Relaxed structures: I4/mmm SrGa4(101) on R-3m RbHoS2(10-14)

4 cells of SrGa4(101) on 3 of RbHoS2(10-14), with [010] along [20-2-1]; the film is strained by +4.8% and +1.1% in the plane and −1.9% along its normal. The learned potential PET-MAD placed the film on the substrate, for up to three pairs of terminations. DFT then relaxed up to 6 Å on each side of the interface, with the rest of the substrate held and the rest of the film rigid, and the same atoms of each slab alone.

The interface (48 Ga, 21 Ho, 21 Rb, 42 S and 12 Sr atoms), relaxed in r2SCAN+rVV10:
144
Lattice="0 8.9111 0 -12.0674 0 0 0 0 44.8" pbc="T T F"
S -10.054 0.568 6.699
S -6.032 0.568 6.699
S -2.009 0.568 6.699
Rb -12.062 6.814 6.652
Rb -8.039 6.814 6.652
Rb -4.017 6.814 6.652
Ho -8.045 2.296 7.138
Ho -4.023 2.296 7.138
Ho 0 2.296 7.138
S -10.055 4.207 7.126
S -6.033 4.207 7.126
S -2.01 4.207 7.126
S -8.044 2.391 9.781
S -4.022 2.391 9.781
S 0 2.391 9.781
Ho -10.057 4.304 9.887
Ho -6.034 4.304 9.887
Ho -2.012 4.304 9.887
Rb -10.054 8.681 9.88
Rb -6.032 8.681 9.88
Rb -2.009 8.681 9.88
S -8.045 6.141 10.1
S -4.023 6.141 10.1
S 0 6.141 10.1
S -10.056 4.248 12.672
S -6.034 4.248 12.672
S -2.011 4.248 12.672
Rb -8.045 1.648 12.899
Rb -4.022 1.648 12.899
Rb 0 1.648 12.899
Ho -8.045 6.104 12.899
Ho -4.022 6.104 12.899
Ho 0 6.104 12.899
S -10.056 7.959 13.127
S -6.034 7.959 13.127
S -2.011 7.959 13.127
S -8.045 6.064 15.645
S -4.022 6.064 15.645
S 0 6.064 15.645
Rb -10.056 3.464 15.872
Rb -6.034 3.464 15.872
Rb -2.011 3.464 15.872
Ho -10.056 7.919 15.872
Ho -6.034 7.919 15.872
Ho -2.011 7.919 15.872
S -8.045 0.863 16.1
S -4.022 0.863 16.1
S 0 0.863 16.1
S -10.056 7.88 18.617
S -6.034 7.88 18.617
S -2.011 7.88 18.617
Ho -8.045 0.824 18.845
Ho -4.022 0.824 18.845
Ho 0 0.824 18.845
Rb -8.045 5.28 18.845
Rb -4.022 5.28 18.845
Rb 0 5.28 18.845
S -10.056 2.679 19.073
S -6.034 2.679 19.073
S -2.011 2.679 19.073
S -8.052 0.786 21.604
S -4.008 0.788 21.571
S 0 0.787 21.588
Ho -10.064 2.594 21.819
Ho -6.028 2.608 21.816
Ho -2.003 2.656 21.808
Rb -10.047 7.139 21.85
Rb -1.993 7.074 21.771
Rb -6.053 7.15 21.92
S -12.015 4.48 22.044
S -4.049 4.499 21.979
S -8.06 4.502 22.081
S -6.054 2.617 24.517
S -1.999 2.628 24.512
Rb -3.965 0.047 24.694
S -10.036 2.589 24.679
Ho -8.001 4.42 24.696
Ho -3.953 4.478 24.679
Rb -0.133 0.008 24.772
Ho -0.082 4.503 24.765
S -2.021 6.271 24.887
S -10.004 6.306 24.984
S -6.046 6.274 25.198
Rb -7.979 0.054 25.56
Ga -10.47 2.217 27.219
Ga -10.542 6.515 27.287
Ga -4.234 4.187 27.63
Ga -5.752 6.425 27.647
Ga -4.323 8.795 27.841
Ga -5.657 2.094 27.899
Ga -11.723 4.329 27.869
Ga -11.513 8.832 27.976
Ga -8.124 2.161 28.554
Ga -8.139 6.543 28.623
Ga -1.927 8.82 28.599
Ga -1.984 4.302 28.736
Ga -9.483 4.343 29.242
Ga -3.456 6.518 29.229
Ga -9.348 8.817 29.342
Ga -3.451 2.108 29.401
Sr -0.026 6.557 30.328
Sr -0.003 2.112 30.365
Sr -6.142 4.346 30.37
Sr -6.183 8.756 30.428
Ga -8.626 2.124 31.274
Ga -8.639 6.551 31.278
Ga -2.559 8.786 31.281
Ga -2.587 4.319 31.359
Ga -3.982 6.566 31.816
Ga -3.98 2.1 31.925
Ga -9.996 4.338 31.889
Ga -9.983 8.784 31.939
Ga -6.376 2.083 32.874
Ga -0.342 4.311 32.874
Ga -6.376 6.539 32.874
Ga -0.342 8.767 32.874
Ga -1.736 2.088 33.315
Ga -7.77 4.316 33.315
Ga -1.736 6.544 33.315
Ga -7.77 8.772 33.315
Sr -10.329 2.107 34.417
Sr -4.295 4.335 34.417
Sr -10.329 6.563 34.417
Sr -4.295 8.791 34.417
Ga -6.757 2.114 35.435
Ga -0.723 4.342 35.435
Ga -6.757 6.57 35.435
Ga -0.723 8.797 35.435
Ga -2.156 2.112 35.88
Ga -8.19 4.34 35.88
Ga -2.156 6.568 35.88
Ga -8.19 8.796 35.88
Ga -4.666 2.106 37.061
Ga -10.7 4.334 37.061
Ga -4.666 6.562 37.061
Ga -10.7 8.789 37.061
Ga -12.009 2.104 37.661
Ga -5.975 4.332 37.661
Ga -12.009 6.56 37.661
Ga -5.975 8.787 37.661
Sr -8.491 2.106 38.173
Sr -2.458 4.333 38.173
Sr -8.491 6.561 38.173
Sr -2.458 8.789 38.173

The strained slab of I4/mmm SrGa4(101) alone (48 Ga and 12 Sr atoms), relaxed in r2SCAN+rVV10:
60
Lattice="0 8.9111 0 -12.0674 0 0 0 0 24" pbc="T T F"
Ga -10.339 2.11 6.634
Ga -4.305 4.337 6.634
Ga -10.339 6.565 6.634
Ga -4.305 8.793 6.634
Ga -5.537 2.107 7.026
Ga -11.571 4.335 7.026
Ga -5.537 6.563 7.025
Ga -11.571 8.791 7.026
Ga -8.002 2.096 7.714
Ga -1.968 4.324 7.714
Ga -8.002 6.551 7.714
Ga -1.968 8.779 7.714
Ga -3.368 2.099 8.512
Ga -9.401 4.327 8.512
Ga -3.368 6.554 8.512
Ga -9.402 8.782 8.512
Sr -0.041 2.109 9.546
Sr -6.074 4.336 9.546
Sr -0.04 6.564 9.546
Sr -6.074 8.792 9.546
Ga -8.603 2.116 10.441
Ga -2.569 4.344 10.441
Ga -8.603 6.572 10.441
Ga -2.569 8.8 10.441
Ga -3.955 2.119 11.081
Ga -9.989 4.346 11.081
Ga -3.955 6.574 11.081
Ga -9.989 8.802 11.081
Ga -6.381 2.099 12.037
Ga -0.348 4.326 12.037
Ga -6.381 6.554 12.037
Ga -0.348 8.782 12.037
Ga -1.742 2.104 12.478
Ga -7.776 4.331 12.478
Ga -1.742 6.559 12.478
Ga -7.776 8.787 12.478
Sr -10.335 2.123 13.58
Sr -4.301 4.351 13.58
Sr -10.335 6.578 13.58
Sr -4.301 8.806 13.58
Ga -6.763 2.13 14.598
Ga -0.729 4.357 14.598
Ga -6.763 6.585 14.598
Ga -0.729 8.813 14.598
Ga -2.162 2.128 15.043
Ga -8.196 4.355 15.043
Ga -2.162 6.583 15.043
Ga -8.196 8.811 15.043
Ga -4.672 2.121 16.224
Ga -10.706 4.349 16.224
Ga -4.672 6.577 16.224
Ga -10.706 8.805 16.224
Ga -12.014 2.119 16.824
Ga -5.981 4.347 16.824
Ga -12.014 6.575 16.824
Ga -5.981 8.803 16.824
Sr -8.497 2.121 17.337
Sr -2.463 4.349 17.337
Sr -8.497 6.577 17.337
Sr -2.463 8.804 17.337

The interface (48 Ga, 21 Ho, 21 Rb, 42 S and 12 Sr atoms), relaxed in r2SCAN+rVV10:
144
Lattice="0 8.9111 0 -12.0674 0 0 0 0 46.08" pbc="T T F"
Rb -12.062 6.814 7.14
Rb -8.039 6.814 7.14
Rb -4.017 6.814 7.14
S -10.054 0.568 7.186
S -6.032 0.568 7.186
S -2.009 0.568 7.186
Ho -8.045 2.296 7.625
Ho -4.023 2.296 7.625
Ho 0 2.296 7.625
S -10.055 4.207 7.613
S -6.033 4.207 7.613
S -2.01 4.207 7.613
S -8.044 2.391 10.268
S -4.022 2.391 10.268
S 0 2.391 10.268
Ho -10.057 4.304 10.374
Ho -6.034 4.304 10.374
Ho -2.012 4.304 10.374
Rb -10.054 8.681 10.367
Rb -6.032 8.681 10.367
Rb -2.009 8.681 10.367
S -8.045 6.141 10.587
S -4.023 6.141 10.587
S 0 6.141 10.587
S -10.056 4.248 13.159
S -6.034 4.248 13.159
S -2.011 4.248 13.159
Rb -8.045 1.648 13.386
Rb -4.022 1.648 13.386
Rb 0 1.648 13.386
Ho -8.045 6.104 13.386
Ho -4.022 6.104 13.386
Ho 0 6.104 13.386
S -10.056 7.959 13.614
S -6.034 7.959 13.614
S -2.011 7.959 13.614
S -8.045 6.064 16.132
S -4.022 6.064 16.132
S 0 6.064 16.132
Rb -10.056 3.464 16.359
Rb -6.034 3.464 16.359
Rb -2.011 3.464 16.359
Ho -10.056 7.919 16.359
Ho -6.034 7.919 16.359
Ho -2.011 7.919 16.359
S -8.045 0.863 16.587
S -4.022 0.863 16.587
S 0 0.863 16.587
S -10.056 7.88 19.105
S -6.034 7.88 19.105
S -2.011 7.88 19.105
Ho -8.045 0.824 19.332
Ho -4.022 0.824 19.332
Ho 0 0.824 19.332
Rb -8.045 5.28 19.332
Rb -4.022 5.28 19.332
Rb 0 5.28 19.332
S -10.056 2.679 19.56
S -6.034 2.679 19.56
S -2.011 2.679 19.56
S -12.058 0.793 22.105
S -8.065 0.787 22.125
S -4.032 0.777 22.071
Rb -2.02 7.123 22.209
Ho -6.07 2.613 22.317
Ho -2.017 2.607 22.252
Rb -6.074 7.107 22.291
Ho -10.04 2.648 22.37
S -12.06 4.526 22.428
S -4.054 4.481 22.358
Rb -10.027 7.128 22.438
S -8.041 4.476 22.651
Ho -3.994 4.525 24.946
S -2.047 2.702 24.952
Ho -0.144 4.628 25.029
S -5.941 2.598 25.114
Rb -3.939 0.019 25.236
S -10.159 2.747 25.194
S -2.125 6.339 25.334
Rb -0.229 0.171 25.357
Ho -7.959 4.513 25.433
S -5.968 6.307 25.426
Rb -8.031 0.107 25.517
S -10.151 6.275 25.789
Sr -5.004 1.903 28.116
Sr -10.613 3.91 28.174
Sr -4.84 6.257 28.174
Sr -10.665 8.147 28.265
Ga -7.41 3.994 28.667
Ga -1.217 1.706 28.823
Ga -1.238 6.118 28.853
Ga -7.298 8.404 28.943
Ga -2.574 3.929 29.281
Ga -2.506 8.413 29.318
Ga -8.538 1.712 29.437
Ga -8.505 6.159 29.563
Ga -11.037 1.667 30.424
Ga -5.114 3.998 30.408
Ga -4.994 8.478 30.423
Ga -11.063 6.107 30.535
Ga -6.436 1.717 31.031
Ga -0.434 3.894 30.982
Ga -0.414 8.4 31.01
Ga -6.379 6.249 31.057
Sr -2.976 1.736 32.014
Sr -8.953 3.923 32.047
Sr -2.967 6.165 32.016
Sr -8.998 8.399 32.096
Ga -11.52 1.707 33.062
Ga -5.481 3.94 33.064
Ga -11.518 6.15 33.103
Ga -5.47 8.392 33.057
Ga -6.877 1.7 33.568
Ga -0.843 3.928 33.568
Ga -6.877 6.156 33.568
Ga -0.843 8.384 33.568
Ga -9.291 1.719 34.528
Ga -3.257 3.947 34.528
Ga -9.291 6.175 34.528
Ga -3.257 8.403 34.528
Ga -4.629 1.718 35.169
Ga -10.662 3.946 35.169
Ga -4.629 6.174 35.169
Ga -10.662 8.402 35.169
Sr -1.123 1.709 36.056
Sr -7.157 3.937 36.056
Sr -1.123 6.165 36.056
Sr -7.157 8.393 36.056
Ga -9.889 1.709 37.068
Ga -3.855 3.937 37.068
Ga -9.889 6.165 37.068
Ga -3.855 8.393 37.068
Ga -5.225 1.71 37.875
Ga -11.259 3.938 37.875
Ga -5.225 6.165 37.875
Ga -11.259 8.393 37.875
Ga -7.724 1.704 38.567
Ga -1.69 3.932 38.567
Ga -7.724 6.159 38.567
Ga -1.69 8.387 38.567
Ga -2.91 1.705 38.953
Ga -8.944 3.933 38.953
Ga -2.91 6.16 38.953
Ga -8.944 8.388 38.953

The strained slab of I4/mmm SrGa4(101) alone (48 Ga and 12 Sr atoms), relaxed in r2SCAN+rVV10:
60
Lattice="0 8.9111 0 -12.0674 0 0 0 0 24" pbc="T T F"
Sr -4.831 1.726 6.605
Sr -10.864 3.954 6.605
Sr -4.832 6.181 6.605
Sr -10.866 8.409 6.605
Ga -1.309 1.723 7.209
Ga -7.343 3.951 7.208
Ga -1.309 6.178 7.208
Ga -7.343 8.406 7.208
Ga -8.602 1.723 7.781
Ga -2.569 3.951 7.781
Ga -8.602 6.179 7.781
Ga -2.568 8.406 7.781
Ga -11.094 1.729 8.877
Ga -5.061 3.956 8.877
Ga -11.094 6.184 8.877
Ga -5.06 8.412 8.877
Ga -6.482 1.727 9.406
Ga -0.448 3.955 9.406
Ga -6.482 6.183 9.406
Ga -0.448 8.411 9.406
Sr -2.973 1.724 10.448
Sr -9.007 3.952 10.448
Sr -2.973 6.179 10.448
Sr -9.007 8.407 10.448
Ga -11.523 1.716 11.487
Ga -5.489 3.944 11.487
Ga -11.523 6.172 11.487
Ga -5.489 8.399 11.487
Ga -6.882 1.712 11.964
Ga -0.849 3.94 11.964
Ga -6.882 6.168 11.964
Ga -0.849 8.396 11.964
Ga -9.296 1.731 12.924
Ga -3.262 3.959 12.924
Ga -9.296 6.187 12.924
Ga -3.262 8.415 12.924
Ga -4.634 1.73 13.565
Ga -10.668 3.958 13.565
Ga -4.634 6.186 13.565
Ga -10.668 8.414 13.565
Sr -1.129 1.721 14.452
Sr -7.162 3.949 14.452
Sr -1.129 6.177 14.452
Sr -7.162 8.405 14.452
Ga -9.894 1.721 15.464
Ga -3.86 3.949 15.464
Ga -9.894 6.177 15.464
Ga -3.86 8.404 15.464
Ga -5.231 1.722 16.27
Ga -11.264 3.95 16.27
Ga -5.231 6.177 16.27
Ga -11.264 8.405 16.27
Ga -7.729 1.716 16.962
Ga -1.695 3.943 16.962
Ga -7.729 6.171 16.962
Ga -1.695 8.399 16.962
Ga -2.915 1.716 17.348
Ga -8.949 3.944 17.348
Ga -2.915 6.172 17.348
Ga -8.949 8.4 17.348

The interface (48 Ga, 21 Ho, 21 Rb, 42 S and 12 Sr atoms), relaxed in r2SCAN+rVV10:
144
Lattice="0 8.9111 0 -12.0674 0 0 0 0 44.8" pbc="T T F"
Rb -12.062 6.814 6.536
Rb -8.039 6.814 6.536
Rb -4.017 6.814 6.536
S -10.054 0.568 6.582
S -6.032 0.568 6.582
S -2.009 0.568 6.582
Ho -8.045 2.296 7.021
Ho -4.023 2.296 7.021
Ho 0 2.296 7.021
S -10.055 4.207 7.009
S -6.033 4.207 7.009
S -2.01 4.207 7.009
S -8.044 2.391 9.664
S -4.022 2.391 9.664
S 0 2.391 9.664
Ho -10.057 4.304 9.771
Ho -6.034 4.304 9.771
Ho -2.012 4.304 9.771
Rb -10.054 8.681 9.763
Rb -6.032 8.681 9.763
Rb -2.009 8.681 9.763
S -8.045 6.141 9.983
S -4.023 6.141 9.983
S 0 6.141 9.983
S -10.056 4.248 12.555
S -6.034 4.248 12.555
S -2.011 4.248 12.555
Rb -8.045 1.648 12.782
Rb -4.022 1.648 12.782
Rb 0 1.648 12.782
Ho -8.045 6.104 12.782
Ho -4.022 6.104 12.782
Ho 0 6.104 12.782
S -10.056 7.959 13.01
S -6.034 7.959 13.01
S -2.011 7.959 13.01
S -8.045 6.064 15.528
S -4.022 6.064 15.528
S 0 6.064 15.528
Rb -10.056 3.464 15.755
Rb -6.034 3.464 15.755
Rb -2.011 3.464 15.755
Ho -10.056 7.919 15.755
Ho -6.034 7.919 15.755
Ho -2.011 7.919 15.755
S -8.045 0.863 15.983
S -4.022 0.863 15.983
S 0 0.863 15.983
S -10.056 7.88 18.501
S -6.034 7.88 18.501
S -2.011 7.88 18.501
Ho -8.045 0.824 18.728
Ho -4.022 0.824 18.728
Ho 0 0.824 18.728
Rb -8.045 5.28 18.728
Rb -4.022 5.28 18.728
Rb 0 5.28 18.728
S -10.056 2.679 18.956
S -6.034 2.679 18.956
S -2.011 2.679 18.956
S -12.065 0.778 21.491
S -8.047 0.78 21.474
S -4.032 0.783 21.495
Rb -2.011 7.126 21.601
Ho -10.055 2.627 21.701
Ho -6.048 2.616 21.706
Ho -2.005 2.605 21.685
Rb -10.074 7.11 21.795
Rb -6.033 7.133 21.761
S -12.059 4.486 21.866
S -4.045 4.506 21.865
S -8.046 4.504 21.983
S -10.068 2.588 24.432
S -2.041 2.648 24.387
S -6.001 2.637 24.451
Ho -12.049 4.446 24.547
Ho -3.996 4.465 24.483
S -2.013 6.318 24.589
Rb -8.069 0.024 24.689
Ho -8.087 4.397 24.694
Rb -0.039 0.096 24.902
Rb -3.998 0.102 25.045
S -6.032 6.289 24.983
S -10.094 6.228 25.07
Ga -2.089 5.828 26.93
Ga -6.776 6.214 27.278
Ga -0.685 3.765 27.513
Ga -6.79 1.753 27.632
Ga -7.798 4.026 27.882
Ga -1.789 1.562 28
Ga -1.401 7.933 27.967
Ga -7.818 8.408 27.96
Sr -10.438 6.243 28.067
Sr -10.233 2.07 28.864
Sr -4.152 4.314 28.978
Sr -4.379 8.826 29.129
Ga -0.683 4.494 30.014
Ga -6.658 6.665 30.013
Ga -0.621 0.074 30.149
Ga -6.66 2.362 30.182
Ga -8.143 4.575 30.388
Ga -2.025 6.747 30.399
Ga -7.98 0.085 30.455
Ga -2.048 2.265 30.508
Ga -10.415 8.734 31.436
Ga -10.483 4.344 31.462
Ga -4.424 6.516 31.496
Ga -4.421 2.058 31.563
Ga -11.873 6.582 31.909
Ga -11.815 2.126 31.963
Ga -5.832 4.331 31.987
Ga -5.807 8.763 32.035
Sr -8.342 2.199 33.007
Sr -2.308 4.427 33.007
Sr -8.342 6.654 33.007
Sr -2.308 8.882 33.007
Ga -10.909 0.046 34.056
Ga -4.875 2.274 34.056
Ga -10.909 4.502 34.056
Ga -4.875 6.729 34.056
Ga -6.283 0.072 34.526
Ga -0.249 2.3 34.526
Ga -6.283 4.527 34.526
Ga -0.249 6.755 34.526
Ga -2.627 2.11 35.605
Ga -8.661 4.338 35.605
Ga -2.627 6.566 35.605
Ga -8.661 8.794 35.605
Ga -10.041 2.113 35.83
Ga -4.008 4.341 35.83
Ga -10.041 6.569 35.83
Ga -4.008 8.797 35.83
Sr -0.352 0.217 37.172
Sr -6.386 2.445 37.172
Sr -0.352 4.673 37.172
Sr -6.386 6.9 37.172
Ga -8.84 0.579 38.177
Ga -2.806 2.807 38.177
Ga -8.84 5.034 38.177
Ga -2.806 7.262 38.177
Ga -3.848 0.587 38.301
Ga -9.882 2.815 38.301
Ga -3.848 5.043 38.301
Ga -9.882 7.271 38.301

The strained slab of I4/mmm SrGa4(101) alone (48 Ga and 12 Sr atoms), relaxed in r2SCAN+rVV10:
60
Lattice="0 8.9111 0 -12.0674 0 0 0 0 24" pbc="T T F"
Ga -6.932 1.678 6.653
Ga -0.897 3.904 6.653
Ga -6.931 6.133 6.653
Ga -0.899 8.36 6.654
Ga -1.932 1.695 6.778
Ga -7.966 3.923 6.778
Ga -1.932 6.149 6.778
Ga -7.965 8.378 6.778
Sr -10.408 2.035 7.849
Sr -4.375 4.262 7.848
Sr -10.408 6.49 7.848
Sr -4.375 8.718 7.849
Ga -0.709 0.097 9.154
Ga -6.743 2.324 9.154
Ga -0.709 4.552 9.154
Ga -6.743 6.78 9.154
Ga -8.093 0.116 9.378
Ga -2.059 2.344 9.378
Ga -8.093 4.572 9.378
Ga -2.06 6.8 9.378
Ga -4.469 2.059 10.453
Ga -10.503 4.286 10.453
Ga -4.469 6.514 10.453
Ga -10.503 8.742 10.453
Ga -11.879 2.097 10.972
Ga -5.845 4.324 10.972
Ga -11.879 6.552 10.972
Ga -5.845 8.78 10.972
Sr -8.399 2.216 11.982
Sr -2.365 4.444 11.982
Sr -8.399 6.672 11.982
Sr -2.365 8.899 11.982
Ga -10.966 0.063 13.03
Ga -4.932 2.291 13.03
Ga -10.966 4.519 13.03
Ga -4.932 6.747 13.03
Ga -6.34 0.089 13.5
Ga -0.306 2.317 13.5
Ga -6.34 4.544 13.5
Ga -0.306 6.772 13.5
Ga -2.684 2.128 14.579
Ga -8.718 4.355 14.579
Ga -2.684 6.583 14.579
Ga -8.718 8.811 14.579
Ga -10.098 2.131 14.804
Ga -4.065 4.359 14.804
Ga -10.098 6.586 14.804
Ga -4.065 8.814 14.804
Sr -0.409 0.234 16.147
Sr -6.443 2.462 16.147
Sr -0.409 4.69 16.147
Sr -6.443 6.918 16.147
Ga -8.896 0.596 17.152
Ga -2.863 2.824 17.152
Ga -8.896 5.052 17.152
Ga -2.863 7.279 17.152
Ga -3.905 0.605 17.275
Ga -9.939 2.832 17.275
Ga -3.905 5.06 17.275
Ga -9.939 7.288 17.275
